Relaxed surfaces of BeSiN2 (Pna21)

Miller indices refer to the conventional cell with roughly a = 5.0 Å, b = 5.7 Å, c = 4.7 Å. A slab's termination, or an adsorbate's site, needn't be the most stable one. Unless it was free, the lattice is the bulk crystal's, which may come from another functional.

A (120) slab (20 Be, 40 N and 20 Si atoms), relaxed in r2SCAN:
80
Lattice="4.6761 0 0 0 11.4853 0 0 0 24.5518" pbc="T T F"
N 1.761 10.051 6.849
N 1.706 1.439 6.904
N 1.727 7.148 6.92
N 1.697 4.291 6.965
Be 0.156 1.452 7.119
Si 0.171 10.09 7.096
Be 0.11 4.276 7.158
Si 0.114 7.183 7.161
Be 2.335 0.04 7.437
N 4.041 8.633 7.52
Be 2.326 8.652 7.495
Si 2.292 2.811 7.628
N 4.049 5.745 7.623
N 4.089 0.003 7.693
N 4.068 2.882 7.725
Si 2.294 5.695 7.656
Si 4.667 0.023 9.394
Si 0.005 2.871 9.382
N 1.748 2.87 9.361
Be 0.023 5.721 9.445
N 1.777 5.762 9.356
N 1.742 8.611 9.409
N 1.712 11.465 9.435
Be 0.029 8.633 9.519
Be 2.307 1.442 10.179
N 4.086 1.443 10.182
Be 2.323 4.286 10.188
N 4.109 4.295 10.207
Si 2.321 7.174 10.191
N 4.083 7.189 10.214
Si 2.303 10.053 10.19
N 4.062 10.071 10.183
N 1.741 7.161 11.837
N 1.757 1.433 11.896
Be 4.665 1.436 11.863
N 1.737 4.279 11.871
Si 4.665 4.307 11.868
Si 4.667 7.177 11.879
Be 4.668 10.049 11.869
N 1.768 10.054 11.865
N 4.079 0.009 12.715
Si 2.327 2.863 12.684
N 4.075 2.892 12.68
Be 2.327 5.734 12.689
N 4.095 5.738 12.655
Be 2.33 8.607 12.683
N 4.106 8.602 12.687
Si 2.329 11.479 12.673
N 1.771 2.875 14.345
N 1.745 11.467 14.338
Be 4.661 2.885 14.364
N 1.748 5.727 14.37
Be 4.645 5.728 14.373
N 1.724 8.585 14.369
Si 4.641 8.602 14.362
Si 4.659 11.482 14.361
Be 2.367 10.023 15.033
Be 2.361 1.45 15.106
N 4.05 7.191 15.117
N 4.08 10.045 15.143
N 4.115 1.409 15.196
Si 2.343 4.3 15.169
N 4.086 4.301 15.191
Si 2.329 7.148 15.158
N 1.73 4.288 16.827
N 1.711 1.425 16.928
Si 4.632 1.475 16.896
Si 4.63 4.36 16.924
N 1.751 7.167 16.859
N 1.703 10.023 17.032
Be 4.673 7.131 17.115
Be 4.664 10.003 17.057
Be 2.448 2.895 17.393
Be 2.494 5.719 17.433
Si 2.452 11.473 17.39
Si 2.509 8.565 17.455
N 4.065 0.022 17.632
N 4.035 2.88 17.586
N 4.044 5.732 17.648
N 4.099 8.605 17.702

A (100) slab (12 Be, 24 N and 12 Si atoms), relaxed in r2SCAN:
48
Lattice="4.6761 0 0 0 5.7449 0 0 0 26.9972" pbc="T T F"
N 4.037 0.688 6.905
N 4.064 3.576 6.928
Be 2.49 0.706 7.115
Si 2.443 3.586 7.131
N 1.709 2.144 7.581
Si 4.622 2.075 7.595
Be 4.645 5.068 7.559
N 1.741 5.019 7.697
N 4.118 2.152 9.334
Be 2.369 2.153 9.42
Si 2.34 5.038 9.386
N 4.07 5.038 9.418
N 1.737 0.718 10.156
Si 4.654 0.733 10.178
N 1.769 3.607 10.188
Be 4.661 3.589 10.165
N 4.108 0.749 11.835
Si 2.335 3.596 11.839
Be 2.337 0.729 11.854
N 4.081 3.579 11.871
N 1.743 2.178 12.65
Si 4.669 2.161 12.68
N 1.77 5.017 12.671
Be 4.669 5.034 12.66
N 4.108 2.145 14.326
Be 2.331 2.162 14.337
Si 2.331 5.034 14.317
N 4.082 5.051 14.347
N 1.743 0.706 15.126
Be 4.675 3.602 15.143
Si 4.673 0.724 15.158
N 1.77 3.621 15.162
Be 2.323 0.717 16.833
N 4.107 0.734 16.809
Si 2.316 3.606 16.82
N 4.075 3.591 16.841
Si 0.002 2.166 17.611
N 1.732 2.166 17.579
Be 0.031 5.025 17.577
N 1.78 5.025 17.663
N 4.079 2.146 19.3
Be 2.307 2.196 19.439
Si 2.284 4.948 19.402
N 4.047 5.016 19.416
Si 0.105 0.714 19.866
Be 0.152 3.578 19.882
N 1.726 0.704 20.069
N 1.699 3.56 20.093

A (010) slab (12 Be, 24 N and 12 Si atoms), relaxed in r2SCAN with the first 24 atoms held:
48
Lattice="4.6761 0 0 0 4.9726 0 0 0 29.5569" pbc="T T F"
N 1.745 0.392 11.17
Si 4.672 0.422 11.188
Be 2.335 2.074 11.19
N 4.112 2.064 11.207
N 1.745 2.878 12.642
Si 4.672 2.908 12.624
N 4.112 4.55 12.605
Be 2.335 4.56 12.623
N 4.083 2.095 14.043
N 1.774 0.423 14.08
Be 4.673 0.412 14.062
Si 2.334 2.064 14.061
N 1.774 2.909 15.477
Be 4.673 2.899 15.495
Si 2.334 4.551 15.496
N 4.083 4.581 15.514
N 1.745 0.392 16.915
Si 4.672 0.422 16.933
Be 2.335 2.074 16.934
N 4.112 2.064 16.952
N 4.112 4.55 18.35
N 1.745 2.878 18.387
Si 4.672 2.908 18.369
Be 2.335 4.56 18.367
N 1.716 2.942 6.942
N 4.024 4.585 6.87
Si 0.08 3.155 7.121
Be 2.457 4.438 7.07
Be 4.664 0.444 8.231
N 1.764 0.421 8.323
Si 2.325 2.056 8.281
N 4.076 2.079 8.27
N 1.779 2.898 9.736
Be 0.003 2.904 9.783
Si 2.336 4.547 9.756
N 4.084 4.579 9.775
Be 0.003 0.417 19.774
N 1.779 0.412 19.821
Si 2.336 2.061 19.801
N 4.084 2.093 19.782
N 1.764 2.907 21.234
Be 4.664 2.93 21.326
Si 2.325 4.542 21.276
N 4.076 4.565 21.286
Si 0.08 0.669 22.436
Be 2.457 1.951 22.487
N 1.716 0.456 22.615
N 4.024 2.098 22.687

A (120) slab (32 Be, 64 N and 32 Si atoms), relaxed in r2SCAN with the first 48 atoms held:
128
Lattice="4.6761 0 0 0 11.4853 0 0 0 32.0136" pbc="T T F"
N 4.083 0.007 12.717
Si 2.334 2.86 12.687
N 4.083 2.896 12.686
Be 2.335 5.741 12.69
N 4.112 5.741 12.67
Be 2.335 8.611 12.693
N 4.112 8.593 12.703
Si 2.334 11.475 12.686
N 1.774 2.883 14.336
Be 4.673 2.866 14.346
Be 4.673 5.735 14.349
N 1.745 11.47 14.322
Si 4.672 0.002 14.353
N 1.774 5.735 14.37
N 1.745 8.581 14.353
Si 4.672 8.616 14.352
Be 2.335 1.431 15.18
N 4.112 1.414 15.19
Si 2.334 4.295 15.174
N 4.083 4.313 15.205
Si 2.334 7.166 15.174
N 4.083 7.202 15.174
Be 2.335 10.047 15.177
N 4.112 10.047 15.157
N 1.745 1.401 16.84
Si 4.672 1.437 16.84
N 1.745 4.29 16.809
Si 4.672 4.308 16.84
N 1.774 7.189 16.823
Be 4.673 7.171 16.833
Be 4.673 10.041 16.836
N 1.774 10.041 16.857
N 4.112 2.867 17.644
N 4.083 0.022 17.661
Be 2.335 2.868 17.665
Be 2.335 5.737 17.667
N 4.112 5.719 17.677
Si 2.334 8.601 17.661
N 4.083 8.618 17.692
Si 2.334 11.472 17.661
N 1.774 0.01 19.311
N 1.774 2.862 19.344
Be 4.673 2.862 19.324
N 1.745 5.707 19.327
Si 4.672 5.742 19.327
N 1.745 8.596 19.296
Si 4.672 8.613 19.327
Be 4.673 11.477 19.321
N 1.714 1.44 6.909
N 1.736 7.15 6.921
N 1.77 10.052 6.854
N 1.707 4.292 6.967
Be 0.164 1.453 7.123
Si 0.18 10.092 7.1
Be 0.12 4.277 7.161
Si 0.124 7.184 7.163
Be 2.341 0.041 7.451
N 4.052 8.634 7.527
Be 2.333 8.654 7.505
Si 2.3 2.812 7.631
N 4.059 5.747 7.627
N 4.098 0.004 7.698
N 4.077 2.885 7.73
Si 2.303 5.696 7.656
Si 0.001 0.024 9.397
Si 0.016 2.872 9.386
N 1.758 2.873 9.364
Be 0.034 5.722 9.447
N 1.787 5.763 9.356
N 1.754 8.612 9.408
N 1.724 11.466 9.433
Be 0.038 8.634 9.516
Be 2.316 1.444 10.186
N 4.097 1.444 10.186
Be 2.332 4.288 10.191
N 4.119 4.298 10.213
Si 2.33 7.175 10.19
N 4.093 7.19 10.22
Si 2.312 10.054 10.193
N 4.072 10.071 10.187
N 1.752 7.161 11.835
Be 0.001 1.432 11.864
N 1.769 1.432 11.893
Si 0.002 4.307 11.87
N 1.749 4.282 11.872
Si 0.004 7.179 11.879
Be 0.003 10.053 11.872
N 1.776 10.052 11.862
Si 2.342 1.424 20.134
Si 2.34 4.296 20.144
N 4.087 4.321 20.142
Be 2.339 7.171 20.149
N 4.107 7.171 20.121
Be 2.341 10.036 20.142
N 4.09 1.442 20.178
N 4.114 10.036 20.151
N 1.755 1.413 21.794
Si 4.668 1.428 21.823
N 1.781 4.305 21.801
Be 4.67 4.315 21.823
N 1.759 7.159 21.828
Be 4.654 7.159 21.828
N 1.734 10.017 21.826
Si 4.651 10.034 21.82
Be 2.376 11.454 22.497
Be 2.372 2.881 22.567
Si 2.354 5.731 22.627
N 4.096 5.73 22.65
Si 2.339 8.579 22.617
N 4.062 8.622 22.58
N 4.092 11.477 22.606
N 4.125 2.84 22.657
N 1.739 5.718 24.284
N 1.76 8.599 24.316
N 1.721 2.856 24.386
Si 4.642 2.906 24.357
Si 4.639 5.791 24.382
Be 4.672 11.434 24.509
N 1.714 11.454 24.486
Be 0.003 8.561 24.562
Si 2.462 1.419 24.851
Be 2.458 4.326 24.853
Be 2.502 7.15 24.89
Si 2.518 9.996 24.914
N 4.045 4.311 25.047
N 4.074 1.453 25.092
N 4.052 7.163 25.105
N 4.108 10.036 25.159

A (100) slab (20 Be, 40 N and 20 Si atoms), relaxed in r2SCAN with the first 32 atoms held:
80
Lattice="4.6761 0 0 0 5.7449 0 0 0 36.9424" pbc="T T F"
N 4.112 2.135 14.319
Be 2.335 2.153 14.329
Si 2.334 5.026 14.32
N 4.083 5.045 14.35
N 1.745 0.7 15.133
Si 4.672 0.718 15.164
N 1.774 3.61 15.165
Be 4.673 3.592 15.154
Be 2.335 0.72 16.816
N 4.112 0.737 16.805
Si 2.334 3.591 16.806
N 4.083 3.573 16.836
N 1.745 2.172 17.62
Be 4.673 5.025 17.64
Si 4.672 2.154 17.65
N 1.774 5.007 17.651
N 4.112 2.135 19.292
Be 2.335 2.153 19.302
Si 2.334 5.026 19.292
N 4.083 5.045 19.323
N 1.745 0.7 20.106
Si 4.672 0.718 20.137
N 1.774 3.61 20.137
Be 4.673 3.592 20.127
Be 2.335 0.72 21.788
N 4.112 0.737 21.778
Si 2.334 3.591 21.779
N 4.083 3.573 21.809
N 1.745 2.172 22.592
Si 4.672 2.154 22.623
N 1.774 5.007 22.624
Be 4.673 5.025 22.613
N 4.039 0.681 6.905
N 4.066 3.569 6.928
Be 2.492 0.698 7.116
Si 2.445 3.579 7.131
N 1.711 2.137 7.581
Si 4.624 2.068 7.595
Be 4.647 5.061 7.559
N 1.743 5.011 7.697
N 4.121 2.145 9.334
Be 2.372 2.146 9.421
Si 2.343 5.031 9.386
N 4.072 5.03 9.417
N 1.74 0.71 10.156
Si 4.656 0.725 10.177
N 1.772 3.6 10.189
Be 4.663 3.582 10.165
N 4.111 0.74 11.834
Si 2.338 3.589 11.84
Be 2.341 0.722 11.854
N 4.084 3.572 11.87
N 1.746 2.17 12.649
Si 4.671 2.154 12.678
N 1.772 5.009 12.675
Be 4.67 5.027 12.664
N 4.11 2.137 24.268
Be 2.332 2.154 24.279
Si 2.333 5.026 24.265
N 4.084 5.043 24.293
Si 0 0.717 25.103
N 1.746 0.7 25.072
Be 0.002 3.594 25.088
N 1.773 3.613 25.109
Be 2.325 0.71 26.777
N 4.11 0.727 26.753
Si 2.318 3.598 26.766
N 4.078 3.583 26.786
N 1.734 2.158 27.526
Be 0.034 5.018 27.522
Si 0.005 2.158 27.557
N 1.783 5.017 27.609
N 4.081 2.139 29.245
Si 2.286 4.941 29.347
Be 2.309 2.188 29.384
N 4.049 5.009 29.361
Si 0.107 0.706 29.811
Be 0.154 3.571 29.827
N 1.728 0.697 30.014
N 1.701 3.553 30.037
